Relaxed point defects in In2SiS3 (P-1)

Each is one defect in a periodic cell, named by the atoms that it adds and removes. Nearby atoms may have rearranged, and its site needn't be the most stable one. Unless it was free, the lattice is the bulk crystal's, which may come from another functional.

P in place of one S atom (In16PS23Si8, charge -1), relaxed in r2SCAN+rVV10:
48
Lattice="5.9242 -3.4239 7.2827 6.6166 3.4489 -7.5927 3.2582 9.5187 7.2866" pbc="T T T"
In 6.431 3.181 -5.375
S 8.575 6.544 -3.86
Si 8.458 4.803 -2.58
S 6.459 4.299 -2.221
In 10.347 2.055 -0.967
In 9.033 8.483 -0.995
In 4.046 1.864 -0.778
S 9.582 4.999 -0.831
S 7.85 1.509 0.403
S 6.538 7.974 0.405
P 1.524 1.424 0.481
In 7.035 4.479 0.507
S 9.687 8.681 1.708
S 10.953 2.28 1.768
S 4.755 2.164 1.924
Si 8.972 1.709 2.145
Si 7.706 8.168 2.121
In 10.978 6.058 2.171
Si 2.734 1.645 2.257
In 4.565 6.056 2.422
In 5.855 -0.476 2.509
S 8.902 -0.052 3.408
S 7.597 6.417 3.406
S 13.182 9.623 3.395
S 2.682 -0.079 3.619
S 8.166 3.112 3.595
S 6.911 9.588 3.572
In 9.833 10.283 4.424
In 11.198 3.486 4.603
In 4.923 3.446 4.708
Si 13.034 7.89 4.686
Si 8.094 1.347 4.861
Si 6.809 7.833 4.853
S 11.036 7.433 5.054
S 6.096 0.83 5.23
S 4.809 7.334 5.247
S 14.192 8.056 6.422
In 8.71 5.017 6.469
S 9.258 1.532 6.573
S 7.95 8 6.588
In 11.633 7.598 7.777
S 6.214 4.542 7.852
In 6.781 0.814 7.987
In 5.496 7.571 7.977
S 9.37 5.225 9.177
Si 7.372 4.743 9.572
S 7.256 3.002 10.869
In 9.584 6.562 12.26

P in place of one S atom (In16PS23Si8, charge +1), loosely relaxed in r2SCAN+rVV10:
48
Lattice="5.9242 -3.4239 7.2827 6.6166 3.4489 -7.5927 3.2582 9.5187 7.2866" pbc="T T T"
In 6.092 2.884 -5.123
S 9.097 3.18 -3.804
P 8.323 6.437 -3.637
Si 8.212 4.603 -2.396
S 6.147 4.108 -2.1
In 10.219 2.035 -0.916
In 9.545 8.736 -0.929
In 3.555 2.028 -0.828
S 9.14 4.691 -0.491
S 7.019 8.285 0.061
S 7.461 1.583 0.451
In 6.664 4.252 0.47
S 1.231 1.156 0.792
S 10.007 8.823 1.698
S 10.654 2.01 1.836
In 5.669 -0.507 1.95
S 4.408 2.035 1.883
Si 7.953 8.418 1.923
Si 8.615 1.739 2.208
Si 2.449 1.488 2.474
In 10.974 6.177 2.479
In 5.147 5.714 2.587
S 7.722 6.624 3.151
S 7.058 9.788 3.348
S 8.206 0.087 3.53
S 7.89 3.328 3.491
In 11.333 3.353 4.334
In 4.183 3.682 4.466
Si 13.475 7.856 4.625
Si 7.019 8.065 4.669
In 10.071 10.137 4.657
Si 7.547 1.685 4.85
S 11.441 7.577 5.017
S 5.087 7.499 5.195
S 5.502 1.581 5.403
In 9.022 4.729 6.302
S 8.308 8.239 6.289
S 14.639 8.007 6.372
S 8.835 1.666 6.503
In 11.929 7.609 7.739
S 6.589 4.372 7.914
In 5.958 7.504 7.935
In 6.484 1.297 8.065
S 9.933 4.517 9
Si 7.883 4.426 9.55
S 7.544 2.801 10.934
S 7.238 6.041 10.863
In 9.765 6.68 12.428

P in place of one S atom (In16PS23Si8, atomic moments summing to 0.6 μB), relaxed in r2SCAN+rVV10:
48
Lattice="5.9242 -3.4239 7.2827 6.6166 3.4489 -7.5927 3.2582 9.5187 7.2866" pbc="T T T"
In 6.159 2.804 -4.663
S 9.093 3.442 -3.984
P 8.544 6.764 -3.891
Si 8.351 4.96 -2.584
S 6.297 4.529 -2.209
In 10.227 2.039 -1.032
In 9.078 8.397 -1.004
In 4.105 1.999 -0.814
S 9.465 5.016 -0.799
S 6.607 7.92 0.395
S 1.557 1.507 0.489
S 7.809 1.459 0.458
In 6.969 4.534 0.55
S 11.004 1.964 1.684
S 9.773 8.551 1.746
S 4.678 2.118 1.902
In 11.218 6.158 2
Si 7.755 8.089 2.128
Si 8.982 1.6 2.175
Si 2.629 1.737 2.295
In 4.564 6.142 2.437
In 5.772 -0.46 2.483
S 7.621 6.365 3.433
S 13.156 9.683 3.414
S 8.823 -0.124 3.491
S 6.966 9.543 3.541
S 8.286 3.067 3.603
In 11.682 3.566 3.824
In 4.791 3.553 4.554
Si 13.122 7.92 4.694
Si 6.828 7.814 4.846
In 9.869 9.804 4.808
Si 8.043 1.348 4.896
S 11.16 7.283 5.062
S 6.014 0.914 5.241
S 4.823 7.366 5.244
In 8.847 4.997 6.422
S 14.269 8.145 6.411
S 7.994 8.024 6.564
S 9.098 1.452 6.703
S 6.249 4.591 7.846
In 11.777 7.538 7.813
In 6.696 0.821 7.91
In 5.412 7.578 7.985
S 9.405 5.36 9.195
Si 7.408 4.864 9.558
S 7.34 3.096 10.819
In 9.541 6.557 12.132

P in place of one S atom (In16PS23Si8, charge +3), loosely relaxed in r2SCAN+rVV10:
48
Lattice="5.9242 -3.4239 7.2827 6.6166 3.4489 -7.5927 3.2582 9.5187 7.2866" pbc="T T T"
In 5.535 2.751 -4.91
Si 8.335 4.779 -2.653
S 6.371 4.182 -2.326
In 4.259 2.196 -1.092
In 9.014 8.452 -1.067
S 9.486 5.045 -0.959
In 10.383 2.042 -0.925
S 7.891 1.571 0.322
S 6.509 8.068 0.379
In 7.101 4.498 0.458
S 4.848 2.121 1.749
S 9.694 8.703 1.684
P 1.647 -0.169 1.809
S 11.009 2.101 1.787
Si 8.957 1.764 2.104
In 4.681 6.127 2.068
Si 7.68 8.254 2.095
Si 2.993 1.542 2.322
In 6.023 -0.582 2.384
In 10.662 6.072 2.412
S 8.677 0.044 3.437
S 7.562 6.485 3.369
S 1.889 2.953 3.478
S 8.19 3.244 3.502
S 13.205 9.663 3.522
S 6.854 9.646 3.555
S 2.813 -0.222 3.707
In 10.095 9.925 4.386
In 11.186 3.454 4.485
In 4.895 3.808 4.543
Si 13.085 7.823 4.7
Si 7.943 1.54 4.837
Si 6.837 7.91 4.819
S 11.077 7.345 5.065
S 5.928 1.157 5.228
S 4.887 7.412 5.492
S 14.229 8.005 6.429
In 8.997 5.077 6.484
S 8.102 8.102 6.513
S 9.118 1.658 6.567
In 6.003 7.421 7.77
In 11.744 7.628 7.792
In 6.512 1.52 7.886
S 6.249 4.886 7.897
S 9.425 5.399 9.318
Si 7.442 4.867 9.66
S 7.266 3.03 10.783
In 9.514 6.628 12.264

P in place of one S atom (In16PS23Si8, charge +2, atomic moments summing to 0.6 μB), relaxed in r2SCAN+rVV10:
48
Lattice="5.9242 -3.4239 7.2827 6.6166 3.4489 -7.5927 3.2582 9.5187 7.2866" pbc="T T T"
In 5.672 2.822 -4.872
S 8.49 6.571 -3.836
Si 8.359 4.773 -2.62
S 6.375 4.21 -2.303
In 10.279 1.958 -1.022
In 4.244 2.182 -1.014
In 9.135 8.509 -0.987
S 9.524 4.905 -0.916
S 7.77 1.508 0.366
S 6.597 8.045 0.392
In 7.096 4.535 0.481
P 1.583 0.187 1.629
S 10.956 2.067 1.709
S 4.738 2.425 1.811
S 9.753 8.712 1.769
Si 8.926 1.709 2.092
Si 7.737 8.234 2.128
In 4.682 6.186 2.184
In 5.908 -0.329 2.25
Si 2.84 1.862 2.319
In 10.764 6.078 2.362
S 8.688 -0.002 3.435
S 7.622 6.464 3.392
S 13.15 9.6 3.408
S 2.736 -0.082 3.521
S 8.19 3.206 3.486
S 6.883 9.62 3.575
In 11.178 3.459 4.468
In 10.058 9.882 4.506
In 5.006 3.817 4.624
Si 13.104 7.822 4.686
Si 7.976 1.505 4.832
Si 6.843 7.875 4.844
S 11.112 7.283 5.063
S 5.962 1.153 5.257
S 4.867 7.377 5.379
In 8.907 5.044 6.44
S 14.248 8.048 6.412
S 9.195 1.638 6.528
S 8.053 8.021 6.556
S 6.309 4.493 7.822
In 5.817 7.321 7.845
In 11.763 7.556 7.812
In 6.642 1.402 7.93
S 9.382 5.404 9.244
Si 7.422 4.759 9.594
S 7.335 2.991 10.834
In 9.544 6.569 12.12

One S vacancy (In20S29Si10), relaxed in r2SCAN+rVV10:
59
Lattice="-7.9496 3.0224 7.5946 -3.2582 -9.5187 -7.2866 -2.2714 -19.4264 0.1492" pbc="T T T"
In -4.921 -24.375 -6.558
S -3.426 -13.802 -5.376
In -3.457 -10.069 -5.2
S -6.978 -26.882 -4.912
Si -4.091 -20.744 -4.93
Si -5.402 -14.305 -4.874
In -7.372 -23.132 -4.233
S -4.347 -22.497 -3.662
S -5.464 -16.044 -3.579
S -6.978 -9.652 -3.57
S -4.922 -19.317 -3.503
S -6.154 -12.877 -3.42
In -3.148 -12.366 -2.704
In -8.114 -18.842 -2.395
In -4.402 -6.362 -2.312
Si -5.11 -21.059 -2.216
Si -1.758 -8.023 -2.174
Si -6.289 -14.627 -2.142
Si -7.701 -8.2 -2.132
S -7.106 -21.542 -1.788
S -8.285 -15.17 -1.798
In -0.95 -4.393 -0.793
S -3.997 -20.896 -0.458
In -4.244 -17.341 -0.462
In -5.511 -10.989 -0.513
In -10.526 -17.333 -0.389
S -5.214 -14.4 -0.372
S -6.471 -8.018 -0.449
In -9.371 -23.895 -0.323
S -10.281 -20.96 -0.183
S -1.844 -11.375 0.538
In -2.882 -8.526 0.528
S -3.378 -5.013 0.747
S -6.778 -17.928 0.8
S -8.094 -11.46 0.814
S -9.63 -5.104 0.846
In -4.239 -1.995 0.807
In -7.684 -15.057 0.96
In -8.88 -8.606 1.014
S -4.972 -10.927 2.235
S -6.567 -4.379 2.307
S -9.998 -17.327 2.408
Si -5.759 -17.804 2.611
Si -6.997 -11.318 2.587
In -5.272 -6.85 2.643
Si -8.591 -4.842 2.648
In -10.212 -13.398 2.711
In -9.005 -20.051 3.108
S -7.24 -13.043 3.885
S -9.389 -3.321 3.949
S -6.591 -16.365 4.018
S -7.771 -9.843 3.999
S -8.871 -6.517 3.986
In -9.796 -15.94 5.058
In -6.447 -3.174 5.225
Si -8.043 -11.581 5.298
S -10.085 -11.972 5.537
S -6.437 0.874 5.625
S -8.216 -4.79 6.972
